Relaxed crystal structures

NdBiOS2 (P4/nmm), relaxed in HSE06+D3:
{"group": "P4/nmm", "origin": 2, "cell": {"a": 3.947, "c": 13.739}, "sites": [["Nd", "2c", 0.25, 0.25, 0.0881], ["Bi", "2c", 0.25, 0.25, 0.6303], ["O", "2a", 0.75, 0.25, 0], ["S", "2c", 0.25, 0.25, 0.3902], ["S", "2c", 0.25, 0.25, 0.8099]]}

COS (R3m), relaxed in HSE06+D3:
{"group": "R3m", "cell": {"a": 6.19, "c": 5.856}, "sites": [["C", "3a", 0, 0, 0], ["O", "3a", 0, 0, 0.8033], ["S", "3a", 0, 0, 0.2657]]}

SO2 (Imm2), relaxed in HSE06+D3:
{"group": "Imm2", "cell": {"a": 5.006, "b": 5.632, "c": 4.089}, "sites": [["S", "2a", 0, 0, 0], ["O", "4d", 0, 0.2169, 0.1822]]}

(S12)(CO2) (R-3m), relaxed in HSE06+D3:
{"group": "R-3m", "cell": {"a": 10.36, "c": 11.848}, "sites": [["S", "18f", 0.3159, 0, 0], ["S", "18h", 0.1319, 0.8681, 0.0958], ["C", "3b", 0, 0, 0.5], ["O", "6c", 0, 0, 0.4024]]}

Na3VOS3 (R3m), relaxed in HSE06+D3:
{"group": "R3m", "cell": {"a": 9.504, "c": 5.684}, "sites": [["V", "3a", 0, 0, 0], ["O", "3a", 0, 0, 0.2912], ["S", "9b", 0.8759, 0.1241, 0.8913], ["Na", "9b", 0.8659, 0.1341, 0.4036]]}

Na3VOS3 (R3m), relaxed in r2SCAN+rVV10:
{"group": "R3m", "cell": {"a": 9.698, "c": 5.76}, "sites": [["V", "3a", 0, 0, 0], ["O", "3a", 0, 0, 0.2907], ["S", "9b", 0.8771, 0.1229, 0.8916], ["Na", "9b", 0.8672, 0.1328, 0.4016]]}

Si2OS3 (P-31m), relaxed in HSE06+D3:
{"group": "P-31m", "cell": {"a": 5.898, "c": 8.071}, "sites": [["Si", "4h", "1/3", "2/3", 0.1994], ["O", "2c", "1/3", "2/3", 0], ["S", "6k", 0.3344, 0, 0.2978]]}

(S12)(CO2) (C2/m), relaxed in HSE06+D3:
{"group": "C2/m", "cell": {"a": 11.894, "b": 13.224, "c": 4.696, "beta": 104.6}, "sites": [["S", "8j", 0.2361, 0.1249, 0.0933], ["S", "4g", 0, 0.2635, 0], ["S", "4i", 0.1719, 0, 0.8494], ["S", "8j", 0.1106, 0.1716, 0.2918], ["C", "2d", 0.5, 0, 0.5], ["O", "4i", 0.4501, 0, 0.6816]]}

(S12)(CO2) (P-1), relaxed in HSE06+D3:
{"group": "P-1", "cell": {"a": 8.274, "b": 9.262, "c": 4.761, "alpha": 96.51, "beta": 102.32, "gamma": 95.47}, "sites": [["S", "2i", 0.3816, 0.1206, 0.1965], ["S", "2i", 0.1193, 0.3657, 0.0829], ["S", "2i", 0.2758, 0.7632, 0.1126], ["S", "2i", 0.2128, 0.1956, 0.8848], ["S", "2i", 0.2529, 0.9573, 0.3453], ["S", "2i", 0.9242, 0.276, 0.2337], ["C", "1h", 0.5, 0.5, 0.5], ["O", "2i", 0.44, 0.5281, 0.6942]]}
